Relaxed structures: Pnma NiGe(001) on P63/mmc BN(0001)

4 cells of NiGe(001) on 14 of BN(0001), with [120] along [01-10]; the film is strained by +4.3% and +0.0% in the plane and −2.5% along its normal. The learned potential PET-MAD placed the film on the substrate, for up to three pairs of terminations. DFT then relaxed up to 6 Å on each side of the interface, with the rest of the substrate held and the rest of the film rigid, and the same atoms of each slab alone.

The strained slab of Pnma NiGe(001) alone (32 Ge and 32 Ni atoms), relaxed in r2SCAN+rVV10:
64
Lattice="-7.5069 -4.3341 0 2.5023 -8.6682 0 0 0 23.04" pbc="T T F"
Ge -2.592 -10.233 6.457
Ge -0.092 -3.743 6.457
Ge -1.963 -6.704 6.581
Ge -6.951 -4.546 6.582
Ni -0.911 -8.754 7.211
Ni -5.91 -6.606 7.21
Ni -4.808 -3.852 7.249
Ni 0.184 -6.029 7.252
Ni -3.413 -8.293 7.639
Ni -0.9 -1.799 7.638
Ni -4.461 -10.983 7.669
Ni -1.968 -4.476 7.67
Ge 1.076 -8.021 8.01
Ge -3.94 -5.846 8.029
Ge -5.605 -8.919 8.181
Ge -3.098 -2.404 8.18
Ge -1.838 -8.671 9.342
Ge -6.837 -6.507 9.344
Ge -3.068 -11.852 9.352
Ge -0.571 -5.347 9.351
Ni -3.951 -9.618 9.862
Ni 2.358 -8.559 9.861
Ni -2.647 -6.391 9.866
Ni -1.447 -3.112 9.862
Ni -1.39 -10.717 10.521
Ni -0.169 -7.46 10.47
Ni -5.17 -5.295 10.474
Ni 1.112 -4.221 10.522
Ge -5.531 -10.853 11.079
Ge -4.268 -7.576 11.08
Ge -3.027 -4.348 11.08
Ge -1.765 -1.07 11.078
Ge -2.968 -10.049 12.109
Ge -1.717 -6.798 12.109
Ge -6.721 -4.631 12.109
Ge -0.466 -3.548 12.109
Ni -0.831 -9.093 12.682
Ni -5.835 -6.926 12.682
Ni 0.42 -5.842 12.682
Ni -4.584 -3.675 12.682
Ni -4.552 -11.265 13.36
Ni -3.3 -8.015 13.36
Ni -2.049 -4.764 13.36
Ni -0.798 -1.514 13.36
Ge -5.427 -8.994 13.841
Ge 0.829 -7.91 13.841
Ge -4.176 -5.743 13.841
Ge -2.925 -2.493 13.841
Ge -1.752 -8.675 15.01
Ge -6.757 -6.508 15.01
Ge -0.501 -5.424 15.01
Ge -5.505 -3.257 15.01
Ni -3.863 -9.655 15.453
Ni 2.393 -8.572 15.453
Ni -2.612 -6.405 15.453
Ni -1.361 -3.154 15.453
Ni -1.272 -10.774 16.035
Ni -0.02 -7.523 16.035
Ni -5.025 -5.356 16.035
Ni 1.231 -4.272 16.035
Ge -5.519 -10.826 16.519
Ge -4.267 -7.576 16.519
Ge -3.016 -4.325 16.519
Ge -1.765 -1.075 16.519
